Relaxed point defects in SiC (P63mc)

Each is one defect in a periodic cell, named by the atoms that it adds and removes. Nearby atoms may have rearranged, and its site needn't be the most stable one. Unless it was free, the lattice is the bulk crystal's, which may come from another functional.

Rh in place of one Si atom (C48RhSi47, charge -1, atomic moments summing to 1.3 μB), relaxed in r2SCAN:
96
Lattice="0 0 10.0762 9.233 5.3307 0 0 10.6613 0" pbc="T T T"
Si 1.554 2.675 0.001
Si 4.622 2.671 0.001
Si 0.002 5.321 0.003
Si 3.085 5.333 0.001
Si 6.157 5.332 0
Si 4.612 8.003 0.002
Si 3.07 10.668 0.005
Si 7.696 13.319 0.003
C 1.687 2.757 1.834
C 7.568 8.034 1.821
C 9.197 15.86 1.827
C 0.003 5.325 1.891
C 6.146 5.325 1.886
C 3.09 5.355 1.886
C 1.535 7.985 1.885
C 4.595 8.004 1.888
C 3.072 10.667 1.892
C 6.143 10.664 1.886
C 4.641 13.325 1.886
C 7.688 13.302 1.888
Rh 0.001 1.777 2.498
Si 3.094 1.792 2.52
Si 4.613 4.441 2.514
Si 1.56 4.452 2.521
Si 3.076 7.114 2.517
Si 6.138 7.101 2.517
Si 1.532 9.764 2.519
Si 4.607 9.773 2.517
Si 7.686 9.773 2.516
Si 6.158 12.432 2.517
Si 9.227 12.431 2.517
Si 7.678 15.089 2.519
C 3.082 1.779 4.417
C 1.544 4.444 4.418
C 4.615 4.441 4.411
C 3.076 7.111 4.411
C 6.151 7.108 4.412
C 1.533 9.772 4.414
C 4.613 9.773 4.414
C 7.693 9.767 4.412
C 6.157 12.434 4.411
C 9.231 12.434 4.413
C 7.691 15.097 4.414
C 0.004 1.775 4.59
Si 0.002 5.324 5.035
Si 3.079 5.333 5.034
Si 6.158 5.331 5.033
Si 1.538 7.996 5.034
Si 4.616 7.996 5.035
Si 3.072 10.665 5.036
Si 6.156 10.658 5.033
Si 4.619 13.325 5.034
Si 7.694 13.325 5.036
Si 1.538 2.664 5.058
Si 9.227 5.334 5.057
Si 7.698 7.987 5.055
C 1.558 2.675 6.949
C 0.001 5.328 6.924
C 3.084 5.336 6.92
C 6.154 5.33 6.921
C 1.538 7.99 6.921
C 4.611 8 6.923
C 7.682 8.004 6.947
C 0.001 10.643 6.948
C 3.076 10.662 6.925
C 6.151 10.663 6.921
C 4.624 13.328 6.92
C 7.694 13.318 6.923
Si 1.538 0.891 7.563
Si 0.005 3.552 7.562
Si 3.093 3.562 7.559
Si 1.542 6.215 7.555
Si 4.62 6.224 7.555
Si 7.694 6.217 7.556
Si 0 8.872 7.559
Si 3.073 8.885 7.556
Si 6.148 8.89 7.558
Si 7.694 11.544 7.556
Si 4.615 11.553 7.555
Si 6.161 14.215 7.555
C 3.104 3.569 9.434
C 4.622 6.228 9.449
C 7.689 6.216 9.441
C 0 8.863 9.439
C 6.138 8.895 9.437
C 6.164 14.215 9.449
C 1.539 0.892 9.453
C 0.005 3.553 9.45
C 1.542 6.215 9.451
C 3.072 8.889 9.451
C 7.695 11.542 9.451
C 4.614 11.554 9.451
Si 1.535 7.993 10.075
Si 7.687 7.994 10.057
Si 6.15 10.66 10.075
Si 9.226 15.987 10.06

Rh in place of one Si atom (C48RhSi47, charge +1), relaxed in r2SCAN:
96
Lattice="0 0 10.0762 9.233 5.3307 0 0 10.6613 0" pbc="T T T"
C 1.613 2.708 1.849
C 7.606 8.047 1.845
C 0 10.563 1.845
C 4.621 2.668 1.877
C 0 5.336 1.882
C 3.083 5.333 1.877
C 6.151 5.328 1.884
C 1.539 7.988 1.876
C 4.605 8 1.877
C 3.082 10.658 1.882
C 6.147 10.667 1.876
C 7.693 13.315 1.877
Si 4.611 4.439 2.517
Si 1.541 4.48 2.527
Si 3.077 7.108 2.515
Si 6.118 7.093 2.525
Rh 9.225 7.105 2.492
Si 1.571 9.749 2.526
Si 4.619 9.769 2.515
Si 7.689 9.813 2.525
Si 3.112 12.42 2.527
Si 6.155 12.438 2.515
Si 9.231 12.442 2.516
Si 7.664 15.079 2.526
C 1.541 4.448 4.411
C 4.616 4.442 4.408
C 0 7.107 4.407
C 3.077 7.107 4.405
C 6.148 7.107 4.41
C 1.543 9.767 4.41
C 4.616 9.773 4.407
C 7.691 9.779 4.41
C 3.084 12.437 4.411
C 6.155 12.438 4.405
C 7.69 15.097 4.411
C -0.001 1.776 4.498
Si 1.567 2.681 5.042
Si 0 5.335 5.039
Si 3.084 5.335 5.035
Si 6.152 5.328 5.039
Si 1.541 7.989 5.034
Si 4.61 7.998 5.035
Si 7.667 8.012 5.042
Si 0.001 10.629 5.042
Si 3.082 10.659 5.039
Si 6.15 10.666 5.034
Si 4.624 13.329 5.035
Si 7.693 13.319 5.035
C 1.543 2.668 6.925
C 0.001 5.331 6.921
C 3.08 5.333 6.919
C 6.156 5.331 6.921
C 1.54 7.993 6.919
C 4.614 7.996 6.919
C 7.691 7.999 6.925
C 0.001 10.657 6.925
C 3.078 10.661 6.921
C 6.154 10.663 6.918
C 4.62 13.327 6.919
C 7.693 13.323 6.919
Si 0.002 3.558 7.544
Si 3.088 3.559 7.545
Si 1.541 6.218 7.55
Si 4.618 6.221 7.55
Si 7.692 6.217 7.544
Si 0.001 8.874 7.544
Si 3.077 8.884 7.55
Si 6.147 8.89 7.544
Si 1.544 11.548 7.544
Si 7.694 11.549 7.55
Si 4.617 11.551 7.55
Si 6.158 14.215 7.55
C 0.001 3.556 9.439
C 3.089 3.56 9.441
C 6.159 3.555 9.445
C 1.54 6.217 9.444
C 4.62 6.221 9.445
C 7.694 6.219 9.44
C 0.001 8.872 9.439
C 3.076 8.887 9.444
C 6.145 8.891 9.439
C 1.542 11.549 9.439
C 7.696 11.546 9.444
C 4.615 11.551 9.444
Si 1.544 2.668 10.025
Si 7.688 8 10.024
Si 0.001 10.654 10.024
Si 0.001 5.333 10.068
Si 3.079 5.335 10.065
Si 6.153 5.329 10.068
Si 1.543 7.992 10.064
Si 4.61 7.996 10.065
Si 3.08 10.66 10.067
Si 6.153 10.667 10.064
Si 4.621 13.325 10.065
Si 7.691 13.321 10.065

Rh in place of one Si atom (C48RhSi47, charge -3, atomic moments summing to 1.3 μB), loosely relaxed in r2SCAN:
96
Lattice="0 0 10.0762 9.233 5.3307 0 0 10.6613 0" pbc="T T T"
Si 1.524 2.656 0.034
Si 4.615 2.674 0.007
Si 0 5.317 0.006
Si 3.085 5.325 0.007
Si 6.167 5.337 0.006
Si 9.23 5.346 0.024
Si 1.53 7.992 0.005
Si 4.618 8.006 0.006
Si 7.705 7.986 0.023
Si 3.065 10.668 0.006
Si 6.147 10.656 0.005
Si 7.703 13.324 0.006
C 1.696 2.756 1.831
C 7.52 8.085 1.806
C 9.223 15.798 1.808
C 6.155 5.331 1.889
C 3.093 5.351 1.889
C 1.545 7.966 1.89
C 4.584 8.004 1.89
C 3.072 10.663 1.89
C 6.132 10.681 1.89
C 9.231 10.654 1.889
C 4.643 13.329 1.889
C 7.686 13.296 1.89
Si 3.067 1.796 2.512
Si 1.55 4.423 2.512
Si 4.617 4.442 2.508
Si 3.074 7.107 2.509
Si 6.157 7.124 2.506
Rh 9.215 7.1 2.51
Si 1.514 9.77 2.507
Si 4.605 9.775 2.51
Si 7.679 9.752 2.508
Si 6.154 12.436 2.509
Si 9.229 12.427 2.509
Si 7.709 15.098 2.506
C 3.081 1.78 4.414
C 1.544 4.443 4.414
C 4.618 4.443 4.41
C 0.002 7.102 4.41
C 3.081 7.108 4.409
C 6.156 7.11 4.411
C 1.536 9.768 4.411
C 4.612 9.776 4.411
C 7.691 9.771 4.411
C 6.158 12.438 4.409
C 7.697 15.101 4.411
C 0.012 1.783 4.643
Si 0.002 5.318 5.028
Si 3.076 5.329 5.029
Si 6.166 5.336 5.026
Si 1.541 7.997 5.027
Si 4.622 7.996 5.028
Si 3.066 10.668 5.027
Si 6.159 10.66 5.027
Si 4.615 13.325 5.029
Si 7.697 13.329 5.027
Si 0.005 0.026 5.05
Si 1.525 2.656 5.057
Si 7.72 7.986 5.051
C 0 5.33 6.92
C 3.086 5.337 6.919
C 6.156 5.33 6.918
C 1.542 7.987 6.917
C 4.611 7.999 6.918
C 3.075 10.661 6.919
C 6.148 10.668 6.917
C 4.624 13.329 6.918
C 7.693 13.319 6.918
C 1.567 2.681 6.957
C 7.672 8.01 6.954
C 0.001 10.633 6.952
Si 1.536 0.893 7.566
Si 0.004 3.55 7.567
Si 3.093 3.562 7.569
Si 1.542 6.213 7.556
Si 4.623 6.223 7.557
Si 7.699 6.221 7.562
Si 0.003 8.868 7.565
Si 3.074 8.886 7.556
Si 6.144 8.895 7.565
Si 7.694 11.544 7.557
Si 4.612 11.554 7.556
Si 6.161 14.216 7.557
C 0.001 3.561 9.445
C 3.1 3.566 9.436
C 1.544 6.212 9.45
C 7.689 6.216 9.438
C 0.003 8.861 9.429
C 3.071 8.886 9.45
C 6.136 8.899 9.429
C 1.545 11.547 9.444
C 4.612 11.557 9.449
C 4.623 6.227 9.451
C 7.692 11.543 9.45
C 6.166 14.217 9.451

Rh in place of one Si atom (C48RhSi47, charge -2, atomic moments summing to 1.9 μB), relaxed in r2SCAN:
96
Lattice="0 0 10.0762 9.233 5.3307 0 0 10.6613 0" pbc="T T T"
Si 1.551 2.672 0.009
Si 4.621 2.673 0.006
Si -0.001 5.319 0.007
Si 3.087 5.33 0.006
Si 6.165 5.336 0.007
Si 1.534 7.987 0.006
Si 4.612 8.004 0.006
Si 7.681 8.003 0.008
Si 0 10.647 0.009
Si 3.068 10.666 0.007
Si 6.146 10.661 0.006
Si 7.699 13.319 0.006
C 1.698 2.757 1.825
C 7.533 8.086 1.823
C 9.231 15.808 1.824
C -0.001 5.325 1.89
C 6.158 5.332 1.89
C 3.096 5.351 1.889
C 1.546 7.967 1.889
C 4.587 8.004 1.889
C 3.073 10.663 1.89
C 6.133 10.681 1.89
C 4.644 13.332 1.889
C 7.686 13.297 1.889
Rh 0 1.778 2.512
Si 3.08 1.791 2.511
Si 1.552 4.436 2.511
Si 4.621 4.444 2.511
Si 3.076 7.108 2.513
Si 6.152 7.121 2.51
Si 1.526 9.762 2.51
Si 4.606 9.776 2.511
Si 7.679 9.766 2.51
Si 6.155 12.436 2.513
Si 9.231 12.428 2.511
Si 7.704 15.093 2.51
C 3.079 1.78 4.413
C 1.542 4.441 4.413
C 4.619 4.444 4.412
C -0.001 7.102 4.411
C 3.077 7.107 4.41
C 6.152 7.112 4.412
C 1.536 9.767 4.413
C 4.611 9.775 4.411
C 7.688 9.773 4.412
C 6.155 12.438 4.41
C 7.697 15.098 4.412
C 9.232 7.106 4.606
Si 4.615 2.665 5.03
Si 0 5.32 5.03
Si 3.077 5.329 5.03
Si 6.165 5.336 5.028
Si 1.538 7.995 5.03
Si 4.616 7.996 5.029
Si 3.069 10.666 5.03
Si 6.155 10.661 5.029
Si 7.694 13.326 5.029
Si 0.001 0.011 5.052
Si 1.528 2.658 5.054
Si 7.705 7.99 5.052
C 3.084 5.334 6.919
C 6.159 5.333 6.921
C 1.54 7.986 6.919
C 4.609 7.998 6.918
C 3.075 10.661 6.922
C 6.148 10.667 6.919
C 9.232 10.658 6.922
C 4.624 13.33 6.919
C 7.693 13.319 6.918
C 1.557 2.675 6.953
C 7.674 8.008 6.951
C 0.001 10.638 6.951
Si 1.536 0.889 7.566
Si 0 3.55 7.566
Si 3.092 3.561 7.561
Si 1.541 6.212 7.555
Si 4.622 6.223 7.555
Si 7.7 6.222 7.565
Si 0.002 8.868 7.56
Si 3.072 8.884 7.556
Si 6.142 8.893 7.56
Si 7.692 11.545 7.556
Si 4.612 11.555 7.555
Si 6.162 14.217 7.555
C 3.104 3.568 9.434
C 1.543 6.21 9.449
C 4.624 6.227 9.449
C 0.002 8.856 9.433
C 3.069 8.886 9.45
C 6.132 8.9 9.432
C 7.692 11.541 9.45
C 4.611 11.557 9.449
C 6.166 14.217 9.449
C 1.539 0.889 9.453
C 0.001 3.553 9.452
C 7.696 6.22 9.451

Rh in place of one Si atom (C48RhSi47, atomic moments summing to 0.6 μB), relaxed in r2SCAN:
96
Lattice="0 0 10.0762 9.233 5.3307 0 0 10.6613 0" pbc="T T T"
Si 3.078 5.334 0.005
Si 3.072 10.662 0.002
Si 9.231 10.655 0.003
Si 4.62 13.325 0.005
C 7.57 8.024 1.821
C 9.194 15.869 1.819
C 1.639 2.724 1.89
C 0 5.323 1.892
C 3.082 5.343 1.89
C 6.14 5.321 1.885
C 1.531 7.985 1.883
C 4.593 8.002 1.884
C 3.071 10.664 1.891
C 6.142 10.66 1.883
C 4.628 13.323 1.89
C 7.687 13.302 1.884
Si 4.608 4.437 2.521
Si 1.55 4.465 2.542
Si 3.072 7.111 2.519
Si 6.119 7.093 2.514
Rh 9.217 7.097 2.508
Si 1.541 9.759 2.518
Si 4.607 9.77 2.517
Si 7.685 9.781 2.518
Si 3.103 12.436 2.542
Si 6.155 12.43 2.519
Si 9.225 12.432 2.518
Si 7.663 15.078 2.514
C 4.618 4.443 4.415
C 7.698 4.444 4.408
C 1.55 4.454 4.428
C 0.004 7.107 4.412
C 3.083 7.112 4.411
C 6.159 7.11 4.408
C 1.542 9.773 4.409
C 4.618 9.776 4.412
C 7.696 9.777 4.41
C 3.093 12.442 4.428
C 6.161 12.441 4.411
C 0.041 1.802 4.544
Si 0.005 5.332 5.042
Si 3.086 5.339 5.044
Si 6.159 5.333 5.033
Si 1.544 7.995 5.033
Si 4.62 8 5.034
Si 7.696 8.008 5.045
Si 0.011 10.657 5.044
Si 3.081 10.664 5.042
Si 6.157 10.666 5.034
Si 4.628 13.33 5.044
Si 7.699 13.328 5.034
Si 1.572 2.685 5.07
C 4.624 2.669 6.93
C 0.002 5.331 6.927
C 3.085 5.335 6.93
C 6.155 5.33 6.919
C 1.543 7.994 6.919
C 4.616 7.998 6.92
C 7.692 8.001 6.934
C 0.004 10.657 6.933
C 3.08 10.662 6.927
C 6.156 10.666 6.919
C 7.696 13.325 6.92
C 1.558 2.676 6.954
Si 7.692 6.217 7.546
Si 0.004 8.874 7.547
Si 6.149 8.892 7.548
Si 1.545 0.892 7.56
Si 0.007 3.556 7.56
Si 3.092 3.562 7.569
Si 1.543 6.219 7.557
Si 4.621 6.224 7.556
Si 3.079 8.885 7.555
Si 7.696 11.549 7.555
Si 4.619 11.553 7.557
Si 6.162 14.216 7.556
C 7.685 6.213 9.433
C 3.071 8.886 9.45
C 6.139 8.893 9.433
C 9.232 14.195 9.431
C 1.533 0.886 9.454
C 3.089 3.56 9.46
C 1.538 6.213 9.452
C 4.617 6.222 9.451
C 9.229 8.88 9.455
C 7.693 11.543 9.45
C 4.612 11.551 9.452
C 6.158 14.213 9.451
Si 7.674 7.989 10.04
Si 9.217 15.977 10.04
Si 1.539 2.665 10.071
Si 6.151 5.328 10.072
Si 1.535 7.991 10.07
Si 4.609 7.998 10.072
Si 6.149 10.66 10.071
Si 7.693 13.318 10.072

Hg in place of one Si atom (C48HgSi47, charge -2), loosely relaxed in r2SCAN:
96
Lattice="0 0 10.0762 9.233 5.3307 0 0 10.6613 0" pbc="T T T"
Si 1.573 2.685 0
Si 4.627 2.677 0.004
Si 0 5.317 0.007
Si 3.092 5.334 0.005
Si 6.167 5.337 0.007
Si 1.534 7.981 0.004
Si 4.607 8.007 0.004
Si 0.001 10.623 -0.001
Si 3.066 10.668 0.007
Si 6.14 10.664 0.004
Si 7.7 13.312 0.004
C 1.781 2.805 1.792
C 7.453 8.133 1.79
C 9.232 15.714 1.79
C 6.165 5.336 1.89
C 3.108 5.364 1.889
C 1.549 7.948 1.889
C 4.572 8.009 1.889
C 9.231 10.648 1.891
C 3.066 10.666 1.891
C 6.119 10.693 1.889
C 4.662 13.336 1.888
C 7.683 13.282 1.888
Hg 0 1.777 2.519
Si 3.1 1.804 2.503
Si 1.573 4.447 2.503
Si 4.627 4.448 2.51
Si 3.076 7.107 2.512
Si 6.132 7.134 2.502
Si 1.524 9.737 2.502
Si 4.599 9.781 2.51
Si 7.656 9.777 2.502
Si 6.154 12.437 2.512
Si 9.231 12.42 2.51
Si 7.706 15.069 2.502
C 3.078 1.783 4.412
C 1.544 4.439 4.412
C 4.62 4.444 4.41
C -0.001 7.1 4.411
C 3.077 7.108 4.409
C 6.154 7.114 4.411
C 1.532 9.768 4.411
C 4.61 9.776 4.411
C 7.686 9.768 4.411
C 6.155 12.437 4.409
C 7.699 15.099 4.411
C -0.001 1.776 4.709
Si 4.617 2.665 5.029
Si 3.078 5.33 5.029
Si 6.166 5.336 5.025
Si 1.538 7.995 5.029
Si 4.615 7.997 5.029
Si 9.232 10.648 5.026
Si 3.067 10.667 5.026
Si 6.154 10.661 5.029
Si 7.694 13.325 5.029
Si 0 0.006 5.079
Si 1.534 2.662 5.08
Si 7.699 7.992 5.079
C 0 5.324 6.921
C 3.086 5.336 6.916
C 6.16 5.333 6.92
C 1.54 7.985 6.916
C 4.606 8 6.916
C 3.073 10.664 6.921
C 6.146 10.667 6.916
C 4.626 13.33 6.916
C 7.694 13.316 6.916
C 1.567 2.681 6.97
C 7.666 8.011 6.969
C 0 10.629 6.969
Si 1.537 0.89 7.575
Si 0.001 3.55 7.575
Si 3.101 3.567 7.561
Si 1.543 6.211 7.553
Si 4.622 6.225 7.553
Si 7.698 6.22 7.574
Si 0.001 8.859 7.561
Si 3.07 8.886 7.553
Si 6.134 8.897 7.561
Si 7.691 11.542 7.553
Si 4.612 11.556 7.553
Si 6.165 14.216 7.553
C 3.117 3.576 9.424
C 1.544 6.206 9.448
C 4.626 6.23 9.448
C 0.002 8.841 9.423
C 3.065 8.887 9.448
C 6.119 8.907 9.423
C 7.69 11.537 9.448
C 4.609 11.561 9.448
C 6.171 14.218 9.448
C 1.538 0.891 9.46
C 0.001 3.551 9.46
C 7.698 6.221 9.459
Si 7.661 8.014 10.075

Hg in place of one Si atom (C48HgSi47, atomic moments summing to 1.2 μB), relaxed in r2SCAN:
96
Lattice="0 0 10.0762 9.233 5.3307 0 0 10.6613 0" pbc="T T T"
Si 0.003 5.326 0
Si 6.16 5.333 0.002
Si 4.605 8.003 0
Si 3.076 10.666 -0.001
Si 7.695 13.313 0
C 1.769 2.799 1.765
C 7.443 8.134 1.791
C 9.227 15.706 1.793
C 0.003 5.322 1.888
C 6.164 5.335 1.891
C 3.107 5.361 1.88
C 1.544 7.965 1.884
C 4.583 8.012 1.885
C 3.072 10.668 1.887
C 6.129 10.682 1.883
C 4.657 13.336 1.88
C 7.691 13.29 1.886
Hg 0.048 1.806 2.538
Si 4.624 4.446 2.516
Si 1.577 4.466 2.5
Si 0 7.094 2.519
Si 3.079 7.109 2.521
Si 6.105 7.109 2.53
Si 1.565 9.734 2.529
Si 4.605 9.78 2.518
Si 7.673 9.815 2.527
Si 6.158 12.438 2.521
Si 3.117 12.458 2.5
Si 7.671 15.059 2.531
C 3.072 1.78 4.403
C 1.539 4.434 4.403
C 4.616 4.442 4.41
C 3.071 7.107 4.409
C 6.143 7.109 4.42
C 1.53 9.769 4.419
C 4.608 9.773 4.412
C 7.686 9.766 4.418
C 6.152 12.433 4.409
C 9.229 12.431 4.412
C 7.69 15.092 4.421
C 9.199 7.087 4.7
Si 4.615 2.664 5.03
Si 0.001 5.321 5.034
Si 3.076 5.33 5.03
Si 6.153 5.329 5.04
Si 1.534 7.989 5.037
Si 4.604 7.998 5.039
Si 3.071 10.666 5.034
Si 6.147 10.66 5.037
Si 7.69 13.315 5.039
Si 1.545 2.668 5.07
Si 7.664 7.998 5.091
Si 9.22 15.964 5.093
C -0.001 5.327 6.921
C 3.082 5.336 6.912
C 6.157 5.331 6.927
C 1.538 7.987 6.922
C 4.607 7.999 6.923
C 3.075 10.662 6.922
C 6.148 10.665 6.922
C 4.625 13.328 6.912
C 7.694 13.316 6.923
C 1.551 2.672 6.955
C 7.669 8.009 6.972
C 9.232 15.964 6.972
Si 3.102 3.567 7.544
Si -0.001 3.557 7.564
Si 1.543 6.211 7.551
Si 4.618 6.224 7.553
Si 7.692 6.218 7.568
Si 0.001 8.859 7.563
Si 3.07 8.885 7.554
Si 6.134 8.897 7.562
Si 1.543 11.546 7.565
Si 7.692 11.543 7.554
Si 4.613 11.556 7.551
Si 6.162 14.214 7.553
C 3.12 3.577 9.409
C 1.546 6.21 9.447
C 4.628 6.23 9.448
C 0.004 8.849 9.441
C 3.07 8.889 9.449
C 6.127 8.904 9.44
C 7.694 11.54 9.449
C 4.613 11.56 9.446
C 6.171 14.219 9.448
C 1.545 0.895 9.454
C 0.01 3.556 9.453
C 7.698 6.221 9.461
Si 1.586 2.693 10.037
Si 7.679 8.014 10.034
Si 0.008 10.64 10.035
Si 4.629 2.675 10.068
Si 3.093 5.335 10.068
Si 1.543 7.982 10.073
Si 6.146 10.671 10.073

Hg in place of one Si atom (C48HgSi47, charge +2, atomic moments summing to 1.2 μB), loosely relaxed in r2SCAN:
96
Lattice="0 0 10.0762 9.233 5.3307 0 0 10.6613 0" pbc="T T T"
C 1.776 2.802 1.787
C 7.437 8.136 1.779
C 9.224 15.703 1.779
C 0.002 5.325 1.888
C 6.157 5.331 1.887
C 3.097 5.35 1.878
C 1.534 7.969 1.877
C 4.576 8.012 1.879
C 3.074 10.665 1.887
C 6.127 10.672 1.876
C 4.64 13.333 1.878
C 7.687 13.283 1.88
Si 4.623 4.446 2.527
Si 1.564 4.495 2.534
Si 3.08 7.111 2.53
Si 6.094 7.101 2.53
Hg 9.218 7.1 2.511
Si 1.58 9.735 2.535
Si 4.609 9.774 2.526
Si 7.682 9.826 2.535
Si 3.137 12.43 2.535
Si 6.16 12.437 2.531
Si 9.23 12.43 2.526
Si 7.659 15.051 2.53
C 1.543 4.446 4.416
C 4.618 4.444 4.412
C 0 7.104 4.413
C 3.078 7.107 4.41
C 6.151 7.111 4.414
C 1.539 9.768 4.416
C 4.614 9.775 4.413
C 7.69 9.777 4.417
C 3.082 12.439 4.417
C 6.154 12.439 4.41
C 7.694 15.097 4.414
C 0.002 1.779 4.704
Si 4.622 2.669 5.042
Si 0.001 5.332 5.047
Si 3.083 5.335 5.042
Si 6.153 5.329 5.042
Si 1.538 7.987 5.041
Si 4.607 8 5.04
Si 3.079 10.661 5.047
Si 6.147 10.666 5.042
Si 7.693 13.316 5.041
Si 1.58 2.69 5.082
Si 7.653 8.02 5.083
Si -0.001 10.615 5.082
C 0 5.33 6.927
C 3.084 5.335 6.921
C 6.157 5.331 6.923
C 1.541 7.989 6.922
C 4.61 7.998 6.92
C 3.077 10.661 6.927
C 6.15 10.667 6.922
C 4.622 13.329 6.921
C 7.692 13.32 6.92
C 1.552 2.672 6.96
C 7.683 8.004 6.96
C 0.001 10.647 6.959
Si 6.132 8.896 7.548
Si 9.231 14.188 7.548
Si 0.003 3.563 7.561
Si 3.098 3.566 7.552
Si 1.542 6.215 7.554
Si 4.618 6.223 7.552
Si 7.686 6.214 7.56
Si 3.073 8.883 7.554
Si 1.548 11.546 7.561
Si 7.691 11.546 7.554
Si 4.614 11.554 7.554
Si 6.159 14.214 7.552
C 3.108 3.571 9.434
C 1.543 6.21 9.448
C 4.625 6.227 9.446
C 0.001 8.845 9.429
C 3.07 8.888 9.447
C 6.123 8.904 9.43
C 7.694 11.54 9.448
C 4.611 11.556 9.448
C 6.166 14.216 9.447
C 0 3.556 9.455
C 7.694 6.217 9.454
C 1.541 11.547 9.454
Si 1.564 2.678 10.016
Si 7.674 8.01 10.015
Si 0.004 10.634 10.015
Si 0.003 5.333 10.074
Si 3.091 5.34 10.068
Si 6.155 5.329 10.073
Si 1.546 7.986 10.066
Si 4.605 8 10.069
Si 3.082 10.661 10.074
Si 6.15 10.672 10.066
Si 4.631 13.331 10.068
Si 7.692 13.313 10.07

Hg in place of one Si atom (C48HgSi47, charge -1, atomic moments summing to 0.6 μB), loosely relaxed in r2SCAN:
96
Lattice="0 0 10.0762 9.233 5.3307 0 0 10.6613 0" pbc="T T T"
Si 4.628 2.674 0
Si 0 5.321 0.004
Si 3.092 5.335 0
Si 6.161 5.332 0.001
Si 4.605 8.004 -0.001
Si 3.068 10.666 0.004
Si 7.697 13.312 0
C 1.773 2.804 1.791
C 7.443 8.111 1.775
C 9.204 15.721 1.775
C 0.005 5.318 1.891
C 6.155 5.328 1.888
C 3.103 5.369 1.886
C 1.538 7.97 1.884
C 4.577 8.01 1.885
C 3.067 10.671 1.891
C 6.13 10.672 1.885
C 4.66 13.328 1.886
C 7.684 13.282 1.886
Hg 0.022 1.783 2.531
Si 3.107 1.806 2.509
Si 4.619 4.444 2.514
Si 1.58 4.455 2.51
Si 3.075 7.114 2.518
Si 6.112 7.109 2.517
Si 1.537 9.751 2.516
Si 4.6 9.778 2.517
Si 7.677 9.787 2.52
Si 6.158 12.431 2.518
Si 9.229 12.423 2.516
Si 7.679 15.061 2.513
C 3.078 1.784 4.413
C 1.546 4.44 4.413
C 4.619 4.444 4.41
C -0.001 7.1 4.411
C 3.077 7.11 4.41
C 6.154 7.112 4.415
C 1.53 9.773 4.414
C 4.609 9.776 4.412
C 7.69 9.766 4.416
C 6.156 12.436 4.409
C 7.697 15.099 4.412
C 0 1.78 4.7
Si 4.617 2.665 5.033
Si 0.005 5.32 5.033
Si 3.079 5.331 5.033
Si 6.161 5.333 5.031
Si 1.538 7.995 5.031
Si 4.614 7.999 5.034
Si 3.069 10.67 5.033
Si 6.152 10.661 5.033
Si 7.695 13.323 5.032
Si 1.54 2.667 5.085
Si 9.229 5.334 5.084
Si 7.695 7.992 5.087
C 0 5.325 6.924
C 3.087 5.338 6.917
C 6.16 5.333 6.921
C 1.541 7.985 6.917
C 4.608 8 6.919
C 3.072 10.663 6.924
C 6.148 10.667 6.918
C 4.628 13.33 6.917
C 7.694 13.316 6.918
C 1.569 2.682 6.97
C 7.667 8.012 6.97
C 0.001 10.63 6.967
Si 1.538 0.892 7.571
Si 0.004 3.551 7.571
Si 3.103 3.568 7.561
Si 1.544 6.211 7.552
Si 4.622 6.226 7.553
Si 7.697 6.219 7.564
Si 0.002 8.858 7.557
Si 3.07 8.886 7.553
Si 6.135 8.898 7.56
Si 7.693 11.542 7.553
Si 4.612 11.557 7.552
Si 6.164 14.215 7.552
C 3.118 3.576 9.424
C 1.544 6.208 9.448
C 4.626 6.229 9.448
C 0.001 8.843 9.425
C 3.066 8.887 9.449
C 6.121 8.905 9.429
C 7.691 11.538 9.448
C 4.609 11.558 9.449
C 6.17 14.217 9.447
C 1.539 0.891 9.459
C 0.004 3.552 9.459
C 7.693 6.216 9.45
Si 7.669 8.006 10.04
Si 9.23 15.96 10.043
Si 1.577 2.687 10.066
Si 1.535 7.983 10.072
Si 6.142 10.665 10.073
